Relaxed structures from a DFT study of an adlayer of atomic Ir on Ir(111)

They can include metastable forms and reference structures, such as a clean host or a free molecule. Learned potentials proposed many of the starting structures, and made any amorphous part.

A slab (Ir108), relaxed in rev-vdW-DF2 with the first 64 atoms held:
108
Lattice="10.9144 0 0 -5.4572 9.4522 0 0 0 27.5" pbc="T T F"
Ir 1.364 0.788 6
Ir 4.093 0.788 6
Ir 6.822 0.788 6
Ir 9.55 0.788 6
Ir 0 3.151 6
Ir 2.729 3.151 6
Ir 5.457 3.151 6
Ir 8.186 3.151 6
Ir -1.364 5.514 6
Ir 1.364 5.514 6
Ir 4.093 5.514 6
Ir 6.822 5.514 6
Ir -2.729 7.877 6
Ir 0 7.877 6
Ir 2.729 7.877 6
Ir 5.457 7.877 6
Ir 0 0 8.228
Ir 2.729 0 8.228
Ir 5.457 0 8.228
Ir 8.186 0 8.228
Ir -1.364 2.363 8.228
Ir 1.364 2.363 8.228
Ir 4.093 2.363 8.228
Ir 6.822 2.363 8.228
Ir -2.729 4.726 8.228
Ir 0 4.726 8.228
Ir 2.729 4.726 8.228
Ir 5.457 4.726 8.228
Ir -4.093 7.089 8.228
Ir -1.364 7.089 8.228
Ir 1.364 7.089 8.228
Ir 4.093 7.089 8.228
Ir 0 1.575 10.456
Ir 2.729 1.575 10.456
Ir 5.457 1.575 10.456
Ir 8.186 1.575 10.456
Ir -1.364 3.938 10.456
Ir 1.364 3.938 10.456
Ir 4.093 3.938 10.456
Ir 6.822 3.938 10.456
Ir -2.729 6.301 10.456
Ir 0 6.301 10.456
Ir 2.729 6.301 10.456
Ir 5.457 6.301 10.456
Ir -4.093 8.665 10.456
Ir -1.364 8.665 10.456
Ir 1.364 8.665 10.456
Ir 4.093 8.665 10.456
Ir 1.364 0.788 12.684
Ir 4.093 0.788 12.684
Ir 6.822 0.788 12.684
Ir 9.55 0.788 12.684
Ir 0 3.151 12.684
Ir 2.729 3.151 12.684
Ir 5.457 3.151 12.684
Ir 8.186 3.151 12.684
Ir -1.364 5.514 12.684
Ir 1.364 5.514 12.684
Ir 4.093 5.514 12.684
Ir 6.822 5.514 12.684
Ir -2.729 7.877 12.684
Ir 0 7.877 12.684
Ir 2.729 7.877 12.684
Ir 5.457 7.877 12.684
Ir 0.003 -0.001 14.916
Ir 2.74 0 14.919
Ir 5.46 0.002 14.928
Ir -1.357 2.36 14.916
Ir 1.367 2.357 14.908
Ir 4.091 2.358 14.913
Ir 6.821 2.366 14.907
Ir 0.007 4.723 14.92
Ir 2.732 4.72 14.939
Ir 5.462 4.726 14.911
Ir 8.189 4.719 14.922
Ir -4.086 7.09 14.91
Ir -1.363 7.084 14.906
Ir 1.361 7.092 14.912
Ir 4.096 7.09 14.907
Ir 2.727 9.446 14.912
Ir 8.185 1.569 17.098
Ir 1.364 3.906 17.091
Ir 4.116 3.925 17.099
Ir -2.71 6.274 17.107
Ir 0.008 6.286 17.083
Ir 2.737 6.315 17.09
Ir 5.461 6.312 17.088
Ir -4.08 8.692 17.133
Ir -0.056 1.554 17.169
Ir 2.78 1.55 17.18
Ir 5.478 1.584 17.168
Ir -1.384 3.879 17.169
Ir 6.864 3.892 17.165
Ir -1.329 8.698 17.174
Ir 1.369 8.72 17.194
Ir 4.069 8.707 17.169
Ir 1.344 0.802 19.242
Ir 0.128 3.172 19.264
Ir 2.753 3.197 19.27
Ir 5.395 3.293 19.256
Ir -1.371 5.508 19.265
Ir 1.369 5.484 19.281
Ir 4.102 5.556 19.28
Ir 6.818 5.561 19.26
Ir 0.017 7.732 19.25
Ir -2.732 7.843 19.281
Ir 2.73 7.771 19.264
Ir 5.5 7.872 19.267

A slab (Ir108), relaxed in rev-vdW-DF2 with the first 64 atoms held:
108
Lattice="10.9144 0 0 -5.4572 9.4522 0 0 0 27.5" pbc="T T F"
Ir 1.364 0.788 6
Ir 4.093 0.788 6
Ir 6.822 0.788 6
Ir 9.55 0.788 6
Ir 0 3.151 6
Ir 2.729 3.151 6
Ir 5.457 3.151 6
Ir 8.186 3.151 6
Ir -1.364 5.514 6
Ir 1.364 5.514 6
Ir 4.093 5.514 6
Ir 6.822 5.514 6
Ir -2.729 7.877 6
Ir 0 7.877 6
Ir 2.729 7.877 6
Ir 5.457 7.877 6
Ir 0 0 8.228
Ir 2.729 0 8.228
Ir 5.457 0 8.228
Ir 8.186 0 8.228
Ir -1.364 2.363 8.228
Ir 1.364 2.363 8.228
Ir 4.093 2.363 8.228
Ir 6.822 2.363 8.228
Ir -2.729 4.726 8.228
Ir 0 4.726 8.228
Ir 2.729 4.726 8.228
Ir 5.457 4.726 8.228
Ir -4.093 7.089 8.228
Ir -1.364 7.089 8.228
Ir 1.364 7.089 8.228
Ir 4.093 7.089 8.228
Ir 0 1.575 10.456
Ir 2.729 1.575 10.456
Ir 5.457 1.575 10.456
Ir 8.186 1.575 10.456
Ir -1.364 3.938 10.456
Ir 1.364 3.938 10.456
Ir 4.093 3.938 10.456
Ir 6.822 3.938 10.456
Ir -2.729 6.301 10.456
Ir 0 6.301 10.456
Ir 2.729 6.301 10.456
Ir 5.457 6.301 10.456
Ir -4.093 8.665 10.456
Ir -1.364 8.665 10.456
Ir 1.364 8.665 10.456
Ir 4.093 8.665 10.456
Ir 1.364 0.788 12.684
Ir 4.093 0.788 12.684
Ir 6.822 0.788 12.684
Ir 9.55 0.788 12.684
Ir 0 3.151 12.684
Ir 2.729 3.151 12.684
Ir 5.457 3.151 12.684
Ir 8.186 3.151 12.684
Ir -1.364 5.514 12.684
Ir 1.364 5.514 12.684
Ir 4.093 5.514 12.684
Ir 6.822 5.514 12.684
Ir -2.729 7.877 12.684
Ir 0 7.877 12.684
Ir 2.729 7.877 12.684
Ir 5.457 7.877 12.684
Ir 5.454 0 14.912
Ir 8.193 0.002 14.913
Ir -1.362 2.363 14.912
Ir 1.364 2.36 14.932
Ir 4.091 2.364 14.906
Ir 6.824 2.358 14.918
Ir -2.725 4.725 14.918
Ir 0.002 4.727 14.912
Ir 2.731 4.718 14.906
Ir 5.465 4.726 14.905
Ir -4.09 7.089 14.922
Ir -1.35 7.093 14.936
Ir 1.366 7.08 14.912
Ir 4.091 7.088 14.918
Ir -2.724 9.449 14.911
Ir -5.452 9.45 14.911
Ir 0.011 1.569 17.097
Ir 2.742 1.609 17.128
Ir -1.343 3.942 17.091
Ir 1.407 3.918 17.128
Ir 4.083 3.921 17.121
Ir 6.824 3.913 17.121
Ir -2.699 6.307 17.123
Ir 5.442 6.3 17.116
Ir -4.069 8.665 17.091
Ir 1.373 8.662 17.091
Ir 5.472 1.54 17.156
Ir 8.171 1.53 17.174
Ir 0.04 6.34 17.208
Ir 2.716 6.318 17.16
Ir -1.296 8.661 17.21
Ir 4.054 8.651 17.169
Ir 3.976 0.923 19.24
Ir 5.44 3.135 19.248
Ir 1.425 5.341 19.242
Ir 1.366 0.754 19.262
Ir 9.64 0.827 19.261
Ir -0.027 3.152 19.263
Ir 8.201 3.179 19.269
Ir -1.392 5.481 19.277
Ir 4.085 5.477 19.25
Ir 6.808 5.504 19.32
Ir -2.754 7.857 19.273
Ir 5.502 7.865 19.267

A slab (Ir108), relaxed in rev-vdW-DF2 with the first 64 atoms held:
108
Lattice="10.9144 0 0 -5.4572 9.4522 0 0 0 27.5" pbc="T T F"
Ir 1.364 0.788 6
Ir 4.093 0.788 6
Ir 6.822 0.788 6
Ir 9.55 0.788 6
Ir 0 3.151 6
Ir 2.729 3.151 6
Ir 5.457 3.151 6
Ir 8.186 3.151 6
Ir -1.364 5.514 6
Ir 1.364 5.514 6
Ir 4.093 5.514 6
Ir 6.822 5.514 6
Ir -2.729 7.877 6
Ir 0 7.877 6
Ir 2.729 7.877 6
Ir 5.457 7.877 6
Ir 0 0 8.228
Ir 2.729 0 8.228
Ir 5.457 0 8.228
Ir 8.186 0 8.228
Ir -1.364 2.363 8.228
Ir 1.364 2.363 8.228
Ir 4.093 2.363 8.228
Ir 6.822 2.363 8.228
Ir -2.729 4.726 8.228
Ir 0 4.726 8.228
Ir 2.729 4.726 8.228
Ir 5.457 4.726 8.228
Ir -4.093 7.089 8.228
Ir -1.364 7.089 8.228
Ir 1.364 7.089 8.228
Ir 4.093 7.089 8.228
Ir 0 1.575 10.456
Ir 2.729 1.575 10.456
Ir 5.457 1.575 10.456
Ir 8.186 1.575 10.456
Ir -1.364 3.938 10.456
Ir 1.364 3.938 10.456
Ir 4.093 3.938 10.456
Ir 6.822 3.938 10.456
Ir -2.729 6.301 10.456
Ir 0 6.301 10.456
Ir 2.729 6.301 10.456
Ir 5.457 6.301 10.456
Ir -4.093 8.665 10.456
Ir -1.364 8.665 10.456
Ir 1.364 8.665 10.456
Ir 4.093 8.665 10.456
Ir 1.364 0.788 12.684
Ir 4.093 0.788 12.684
Ir 6.822 0.788 12.684
Ir 9.55 0.788 12.684
Ir 0 3.151 12.684
Ir 2.729 3.151 12.684
Ir 5.457 3.151 12.684
Ir 8.186 3.151 12.684
Ir -1.364 5.514 12.684
Ir 1.364 5.514 12.684
Ir 4.093 5.514 12.684
Ir 6.822 5.514 12.684
Ir -2.729 7.877 12.684
Ir 0 7.877 12.684
Ir 2.729 7.877 12.684
Ir 5.457 7.877 12.684
Ir 2.738 0.002 14.913
Ir 8.182 0.002 14.914
Ir -1.358 2.359 14.911
Ir 1.366 2.359 14.911
Ir 4.09 2.365 14.92
Ir 6.831 2.367 14.92
Ir -2.727 4.727 14.913
Ir 0.004 4.724 14.942
Ir 2.733 4.727 14.911
Ir 5.461 4.717 14.913
Ir -4.095 7.09 14.912
Ir -1.365 7.088 14.913
Ir 1.371 7.086 14.911
Ir 4.1 7.089 14.912
Ir -5.454 9.446 14.912
Ir 0.002 9.442 14.92
Ir 0.011 1.554 17.114
Ir 5.465 1.571 17.101
Ir -1.362 3.927 17.099
Ir 1.38 3.93 17.104
Ir -2.729 6.302 17.109
Ir 0.011 6.305 17.099
Ir 2.753 6.303 17.114
Ir 5.468 6.301 17.139
Ir -4.087 8.656 17.139
Ir 4.102 8.66 17.137
Ir 2.785 1.564 17.157
Ir 8.144 1.56 17.16
Ir 4.131 3.896 17.157
Ir 6.803 3.897 17.163
Ir -1.337 8.701 17.163
Ir 1.357 8.709 17.16
Ir 1.389 0.75 19.254
Ir 9.543 0.74 19.253
Ir 0.007 3.126 19.296
Ir 2.639 3.203 19.263
Ir 8.297 3.196 19.263
Ir -1.375 5.52 19.296
Ir 1.39 5.521 19.296
Ir 4.139 5.512 19.254
Ir 6.792 5.517 19.255
Ir 0.016 7.758 19.263
Ir -2.746 7.902 19.255
Ir 2.766 7.908 19.253

A slab (Ir110), relaxed in rev-vdW-DF2 with the first 64 atoms held:
110
Lattice="10.9144 0 0 -5.4572 9.4522 0 0 0 27.5" pbc="T T F"
Ir 1.364 0.788 6
Ir 4.093 0.788 6
Ir 6.822 0.788 6
Ir 9.55 0.788 6
Ir 0 3.151 6
Ir 2.729 3.151 6
Ir 5.457 3.151 6
Ir 8.186 3.151 6
Ir -1.364 5.514 6
Ir 1.364 5.514 6
Ir 4.093 5.514 6
Ir 6.822 5.514 6
Ir -2.729 7.877 6
Ir 0 7.877 6
Ir 2.729 7.877 6
Ir 5.457 7.877 6
Ir 0 0 8.228
Ir 2.729 0 8.228
Ir 5.457 0 8.228
Ir 8.186 0 8.228
Ir -1.364 2.363 8.228
Ir 1.364 2.363 8.228
Ir 4.093 2.363 8.228
Ir 6.822 2.363 8.228
Ir -2.729 4.726 8.228
Ir 0 4.726 8.228
Ir 2.729 4.726 8.228
Ir 5.457 4.726 8.228
Ir -4.093 7.089 8.228
Ir -1.364 7.089 8.228
Ir 1.364 7.089 8.228
Ir 4.093 7.089 8.228
Ir 0 1.575 10.456
Ir 2.729 1.575 10.456
Ir 5.457 1.575 10.456
Ir 8.186 1.575 10.456
Ir -1.364 3.938 10.456
Ir 1.364 3.938 10.456
Ir 4.093 3.938 10.456
Ir 6.822 3.938 10.456
Ir -2.729 6.301 10.456
Ir 0 6.301 10.456
Ir 2.729 6.301 10.456
Ir 5.457 6.301 10.456
Ir -4.093 8.665 10.456
Ir -1.364 8.665 10.456
Ir 1.364 8.665 10.456
Ir 4.093 8.665 10.456
Ir 1.364 0.788 12.684
Ir 4.093 0.788 12.684
Ir 6.822 0.788 12.684
Ir 9.55 0.788 12.684
Ir 0 3.151 12.684
Ir 2.729 3.151 12.684
Ir 5.457 3.151 12.684
Ir 8.186 3.151 12.684
Ir -1.364 5.514 12.684
Ir 1.364 5.514 12.684
Ir 4.093 5.514 12.684
Ir 6.822 5.514 12.684
Ir -2.729 7.877 12.684
Ir 0 7.877 12.684
Ir 2.729 7.877 12.684
Ir 5.457 7.877 12.684
Ir 2.743 0 14.921
Ir 5.463 0.003 14.926
Ir 8.183 0.002 14.922
Ir -1.358 2.356 14.915
Ir 1.37 2.356 14.917
Ir 4.094 2.357 14.915
Ir 6.829 2.359 14.915
Ir -2.727 4.722 14.919
Ir 0.006 4.727 14.931
Ir 2.738 4.722 14.917
Ir 5.463 4.723 14.915
Ir -4.085 7.092 14.915
Ir -1.356 7.088 14.909
Ir 1.365 7.088 14.909
Ir 4.094 7.091 14.915
Ir -5.452 9.451 14.914
Ir 0.01 1.57 17.106
Ir -1.351 3.913 17.111
Ir 1.377 3.918 17.113
Ir 4.102 3.915 17.121
Ir 6.84 3.912 17.121
Ir -2.705 6.298 17.108
Ir 0.016 6.298 17.106
Ir 2.734 6.303 17.11
Ir 5.47 6.308 17.115
Ir -4.053 8.668 17.13
Ir 4.079 8.671 17.129
Ir 2.781 1.555 17.189
Ir 5.467 1.57 17.166
Ir 8.156 1.551 17.183
Ir -1.326 8.698 17.188
Ir 1.353 8.705 17.185
Ir 1.341 0.779 19.28
Ir 9.602 0.773 19.282
Ir 0.008 3.119 19.297
Ir 2.733 3.176 19.284
Ir 8.197 3.174 19.284
Ir 5.465 3.274 19.278
Ir -1.36 5.484 19.293
Ir 1.383 5.485 19.297
Ir 4.098 5.532 19.3
Ir 6.835 5.53 19.296
Ir 0.018 7.74 19.273
Ir -2.724 7.846 19.28
Ir 2.754 7.846 19.283
Ir 5.469 7.893 19.316

A slab (Ir110), relaxed in rev-vdW-DF2 with the first 64 atoms held:
110
Lattice="10.9144 0 0 -5.4572 9.4522 0 0 0 27.5" pbc="T T F"
Ir 1.364 0.788 6
Ir 4.093 0.788 6
Ir 6.822 0.788 6
Ir 9.55 0.788 6
Ir 0 3.151 6
Ir 2.729 3.151 6
Ir 5.457 3.151 6
Ir 8.186 3.151 6
Ir -1.364 5.514 6
Ir 1.364 5.514 6
Ir 4.093 5.514 6
Ir 6.822 5.514 6
Ir -2.729 7.877 6
Ir 0 7.877 6
Ir 2.729 7.877 6
Ir 5.457 7.877 6
Ir 0 0 8.228
Ir 2.729 0 8.228
Ir 5.457 0 8.228
Ir 8.186 0 8.228
Ir -1.364 2.363 8.228
Ir 1.364 2.363 8.228
Ir 4.093 2.363 8.228
Ir 6.822 2.363 8.228
Ir -2.729 4.726 8.228
Ir 0 4.726 8.228
Ir 2.729 4.726 8.228
Ir 5.457 4.726 8.228
Ir -4.093 7.089 8.228
Ir -1.364 7.089 8.228
Ir 1.364 7.089 8.228
Ir 4.093 7.089 8.228
Ir 0 1.575 10.456
Ir 2.729 1.575 10.456
Ir 5.457 1.575 10.456
Ir 8.186 1.575 10.456
Ir -1.364 3.938 10.456
Ir 1.364 3.938 10.456
Ir 4.093 3.938 10.456
Ir 6.822 3.938 10.456
Ir -2.729 6.301 10.456
Ir 0 6.301 10.456
Ir 2.729 6.301 10.456
Ir 5.457 6.301 10.456
Ir -4.093 8.665 10.456
Ir -1.364 8.665 10.456
Ir 1.364 8.665 10.456
Ir 4.093 8.665 10.456
Ir 1.364 0.788 12.684
Ir 4.093 0.788 12.684
Ir 6.822 0.788 12.684
Ir 9.55 0.788 12.684
Ir 0 3.151 12.684
Ir 2.729 3.151 12.684
Ir 5.457 3.151 12.684
Ir 8.186 3.151 12.684
Ir -1.364 5.514 12.684
Ir 1.364 5.514 12.684
Ir 4.093 5.514 12.684
Ir 6.822 5.514 12.684
Ir -2.729 7.877 12.684
Ir 0 7.877 12.684
Ir 2.729 7.877 12.684
Ir 5.457 7.877 12.684
Ir 0.008 0.003 14.911
Ir 5.454 0.002 14.912
Ir 1.362 2.358 14.926
Ir 4.099 2.364 14.919
Ir 6.826 2.353 14.92
Ir 9.548 2.36 14.91
Ir -2.723 4.726 14.92
Ir 0.005 4.725 14.913
Ir 2.728 4.72 14.911
Ir 5.452 4.731 14.924
Ir -1.361 7.09 14.914
Ir 1.372 7.091 14.919
Ir 4.091 7.093 14.918
Ir 6.82 7.087 14.908
Ir -2.731 9.449 14.926
Ir 2.733 9.445 14.915
Ir 5.458 1.57 17.109
Ir 8.204 1.555 17.127
Ir -1.362 3.927 17.114
Ir 1.381 3.915 17.121
Ir 4.098 3.93 17.105
Ir 6.831 3.938 17.121
Ir -2.729 6.299 17.108
Ir 0.03 6.306 17.122
Ir 5.459 6.315 17.127
Ir -1.37 8.675 17.125
Ir 0.03 1.552 17.155
Ir 2.706 1.553 17.171
Ir 2.738 6.327 17.17
Ir 1.397 8.649 17.168
Ir -4.088 8.691 17.152
Ir 4.089 8.652 17.152
Ir 4.144 0.779 19.279
Ir 6.815 0.823 19.279
Ir 9.573 0.754 19.27
Ir 5.457 3.143 19.3
Ir 8.201 3.138 19.304
Ir -0.017 3.185 19.278
Ir 2.755 3.188 19.278
Ir -1.35 5.515 19.306
Ir 1.347 5.482 19.283
Ir 4.132 5.478 19.277
Ir 6.827 5.533 19.306
Ir -2.696 7.836 19.279
Ir -0.027 7.87 19.282
Ir 5.448 7.909 19.27

A slab (Ir112), relaxed in rev-vdW-DF2 with the first 64 atoms held:
112
Lattice="10.9144 0 0 -5.4572 9.4522 0 0 0 27.5" pbc="T T F"
Ir 1.364 0.788 6
Ir 4.093 0.788 6
Ir 6.822 0.788 6
Ir 9.55 0.788 6
Ir 0 3.151 6
Ir 2.729 3.151 6
Ir 5.457 3.151 6
Ir 8.186 3.151 6
Ir -1.364 5.514 6
Ir 1.364 5.514 6
Ir 4.093 5.514 6
Ir 6.822 5.514 6
Ir -2.729 7.877 6
Ir 0 7.877 6
Ir 2.729 7.877 6
Ir 5.457 7.877 6
Ir 0 0 8.228
Ir 2.729 0 8.228
Ir 5.457 0 8.228
Ir 8.186 0 8.228
Ir -1.364 2.363 8.228
Ir 1.364 2.363 8.228
Ir 4.093 2.363 8.228
Ir 6.822 2.363 8.228
Ir -2.729 4.726 8.228
Ir 0 4.726 8.228
Ir 2.729 4.726 8.228
Ir 5.457 4.726 8.228
Ir -4.093 7.089 8.228
Ir -1.364 7.089 8.228
Ir 1.364 7.089 8.228
Ir 4.093 7.089 8.228
Ir 0 1.575 10.456
Ir 2.729 1.575 10.456
Ir 5.457 1.575 10.456
Ir 8.186 1.575 10.456
Ir -1.364 3.938 10.456
Ir 1.364 3.938 10.456
Ir 4.093 3.938 10.456
Ir 6.822 3.938 10.456
Ir -2.729 6.301 10.456
Ir 0 6.301 10.456
Ir 2.729 6.301 10.456
Ir 5.457 6.301 10.456
Ir -4.093 8.665 10.456
Ir -1.364 8.665 10.456
Ir 1.364 8.665 10.456
Ir 4.093 8.665 10.456
Ir 1.364 0.788 12.684
Ir 4.093 0.788 12.684
Ir 6.822 0.788 12.684
Ir 9.55 0.788 12.684
Ir 0 3.151 12.684
Ir 2.729 3.151 12.684
Ir 5.457 3.151 12.684
Ir 8.186 3.151 12.684
Ir -1.364 5.514 12.684
Ir 1.364 5.514 12.684
Ir 4.093 5.514 12.684
Ir 6.822 5.514 12.684
Ir -2.729 7.877 12.684
Ir 0 7.877 12.684
Ir 2.729 7.877 12.684
Ir 5.457 7.877 12.684
Ir 0.001 -0.001 14.918
Ir 2.73 -0.001 14.918
Ir 5.458 -0.001 14.918
Ir 8.187 -0.001 14.918
Ir -1.363 2.362 14.918
Ir 1.366 2.362 14.918
Ir 4.094 2.362 14.918
Ir 6.823 2.362 14.918
Ir -2.727 4.725 14.918
Ir 0.001 4.725 14.918
Ir 2.73 4.725 14.918
Ir 5.459 4.725 14.918
Ir -4.092 7.088 14.918
Ir -1.363 7.088 14.918
Ir 1.365 7.088 14.918
Ir 4.094 7.088 14.918
Ir 0.01 1.569 17.133
Ir 2.738 1.569 17.133
Ir 5.467 1.569 17.133
Ir 8.195 1.569 17.133
Ir -1.355 3.932 17.133
Ir 1.374 3.932 17.133
Ir 4.102 3.932 17.132
Ir 6.831 3.932 17.133
Ir -2.719 6.295 17.133
Ir 0.009 6.295 17.133
Ir 2.738 6.295 17.133
Ir 5.467 6.295 17.133
Ir -4.083 8.658 17.133
Ir -1.355 8.658 17.133
Ir 1.374 8.658 17.133
Ir 4.102 8.658 17.133
Ir 1.371 0.784 19.311
Ir 4.099 0.784 19.311
Ir 6.828 0.784 19.312
Ir 9.557 0.784 19.311
Ir 0.007 3.147 19.311
Ir 2.735 3.147 19.311
Ir 5.463 3.147 19.31
Ir 8.193 3.147 19.311
Ir -1.357 5.51 19.311
Ir 1.371 5.51 19.311
Ir 4.099 5.51 19.311
Ir 6.828 5.51 19.311
Ir -2.722 7.873 19.311
Ir 0.007 7.873 19.311
Ir 2.735 7.873 19.311
Ir 5.464 7.873 19.311

A slab (Ir112), relaxed in rev-vdW-DF2 with the first 64 atoms held:
112
Lattice="10.9144 0 0 -5.4572 9.4522 0 0 0 27.5" pbc="T T F"
Ir 1.364 0.788 6
Ir 4.093 0.788 6
Ir 6.822 0.788 6
Ir 9.55 0.788 6
Ir 0 3.151 6
Ir 2.729 3.151 6
Ir 5.457 3.151 6
Ir 8.186 3.151 6
Ir -1.364 5.514 6
Ir 1.364 5.514 6
Ir 4.093 5.514 6
Ir 6.822 5.514 6
Ir -2.729 7.877 6
Ir 0 7.877 6
Ir 2.729 7.877 6
Ir 5.457 7.877 6
Ir 0 0 8.228
Ir 2.729 0 8.228
Ir 5.457 0 8.228
Ir 8.186 0 8.228
Ir -1.364 2.363 8.228
Ir 1.364 2.363 8.228
Ir 4.093 2.363 8.228
Ir 6.822 2.363 8.228
Ir -2.729 4.726 8.228
Ir 0 4.726 8.228
Ir 2.729 4.726 8.228
Ir 5.457 4.726 8.228
Ir -4.093 7.089 8.228
Ir -1.364 7.089 8.228
Ir 1.364 7.089 8.228
Ir 4.093 7.089 8.228
Ir 0 1.575 10.456
Ir 2.729 1.575 10.456
Ir 5.457 1.575 10.456
Ir 8.186 1.575 10.456
Ir -1.364 3.938 10.456
Ir 1.364 3.938 10.456
Ir 4.093 3.938 10.456
Ir 6.822 3.938 10.456
Ir -2.729 6.301 10.456
Ir 0 6.301 10.456
Ir 2.729 6.301 10.456
Ir 5.457 6.301 10.456
Ir -4.093 8.665 10.456
Ir -1.364 8.665 10.456
Ir 1.364 8.665 10.456
Ir 4.093 8.665 10.456
Ir 1.364 0.788 12.684
Ir 4.093 0.788 12.684
Ir 6.822 0.788 12.684
Ir 9.55 0.788 12.684
Ir 0 3.151 12.684
Ir 2.729 3.151 12.684
Ir 5.457 3.151 12.684
Ir 8.186 3.151 12.684
Ir -1.364 5.514 12.684
Ir 1.364 5.514 12.684
Ir 4.093 5.514 12.684
Ir 6.822 5.514 12.684
Ir -2.729 7.877 12.684
Ir 0 7.877 12.684
Ir 2.729 7.877 12.684
Ir 5.457 7.877 12.684
Ir -1.357 2.359 14.912
Ir 1.371 2.359 14.912
Ir 4.1 2.359 14.912
Ir 6.828 2.359 14.912
Ir -2.722 4.722 14.912
Ir 0.007 4.722 14.912
Ir 2.735 4.722 14.912
Ir 5.464 4.722 14.912
Ir -4.086 7.085 14.912
Ir -1.357 7.085 14.912
Ir 1.371 7.085 14.912
Ir 4.1 7.085 14.912
Ir -5.45 9.448 14.912
Ir -2.722 9.448 14.912
Ir 0.007 9.448 14.912
Ir 2.736 9.448 14.912
Ir 0.012 1.568 17.132
Ir 2.741 1.568 17.132
Ir 5.469 1.568 17.132
Ir 8.198 1.568 17.132
Ir -1.352 3.931 17.132
Ir 1.376 3.931 17.132
Ir 4.105 3.931 17.132
Ir 6.834 3.931 17.132
Ir -2.716 6.294 17.132
Ir 0.012 6.294 17.132
Ir 2.741 6.295 17.132
Ir 5.469 6.295 17.132
Ir -4.081 8.658 17.132
Ir -1.352 8.657 17.132
Ir 1.377 8.658 17.132
Ir 4.105 8.658 17.132
Ir -1.346 2.353 19.325
Ir 1.382 2.353 19.325
Ir 4.111 2.353 19.325
Ir 6.84 2.353 19.325
Ir -2.711 4.716 19.325
Ir 0.018 4.716 19.325
Ir 2.747 4.716 19.325
Ir 5.475 4.716 19.325
Ir -4.075 7.079 19.325
Ir -1.347 7.079 19.325
Ir 1.382 7.079 19.325
Ir 4.111 7.079 19.325
Ir -5.439 9.442 19.325
Ir -2.711 9.442 19.325
Ir 0.018 9.442 19.325
Ir 2.746 9.441 19.325
